Relaxed structures: MnCo3Al2

A uniaxial stress strained MnCo3Al2 along [0001]. Positive strain is tensile. Indices refer to the conventional cell of the ordered crystal (P-3m1). On the cubic axes of the simpler crystal in which Al and Mn aren't told apart, [0001] is of the type <111>. The atoms and the rest of the lattice relaxed, so that the only stress is the imposed one.

MnCo3Al2 (P-3m1), -1.5% uniaxial strain along [0001], spin-polarized, relaxed in PBEsol (VASP):
{"group": "P-3m1", "cell": {"a": 3.993, "c": 9.624}, "sites": [["Al", "1a", 0, 0, 0], ["Al", "1b", 0, 0, 0.5], ["Al", "2d", "1/3", "2/3", 0.6692], ["Co", "2c", 0, 0, 0.2496], ["Co", "2d", "1/3", "2/3", 0.416], ["Co", "2d", "1/3", "2/3", 0.9167], ["Mn", "2d", "1/3", "2/3", 0.166]]}

MnCo3Al2 (P-3m1), +1.5% uniaxial strain along [0001], spin-polarized, relaxed in PBEsol (VASP):
{"group": "P-3m1", "cell": {"a": 3.97, "c": 9.917}, "sites": [["Al", "1a", 0, 0, 0], ["Al", "1b", 0, 0, 0.5], ["Al", "2d", "1/3", "2/3", 0.6694], ["Co", "2c", 0, 0, 0.2491], ["Co", "2d", "1/3", "2/3", 0.4157], ["Co", "2d", "1/3", "2/3", 0.9164], ["Mn", "2d", "1/3", "2/3", 0.1657]]}

MnCo3Al2 (P-3m1), +3% uniaxial strain along [0001], spin-polarized, relaxed in PBEsol (VASP):
{"group": "P-3m1", "cell": {"a": 3.959, "c": 10.063}, "sites": [["Al", "1a", 0, 0, 0], ["Al", "1b", 0, 0, 0.5], ["Al", "2d", "1/3", "2/3", 0.6697], ["Co", "2c", 0, 0, 0.2488], ["Co", "2d", "1/3", "2/3", 0.4155], ["Co", "2d", "1/3", "2/3", 0.9163], ["Mn", "2d", "1/3", "2/3", 0.1656]]}

MnCo3Al2 (P-3m1), +3% uniaxial strain along [0001], other dimensions held, spin-polarized, relaxed in PBEsol (VASP):
{"group": "P-3m1", "cell": {"a": 3.981, "c": 10.063}, "sites": [["Al", "1a", 0, 0, 0], ["Al", "1b", 0, 0, 0.5], ["Al", "2d", "1/3", "2/3", 0.6698], ["Co", "2c", 0, 0, 0.2489], ["Co", "2d", "1/3", "2/3", 0.4155], ["Co", "2d", "1/3", "2/3", 0.9164], ["Mn", "2d", "1/3", "2/3", 0.1655]]}
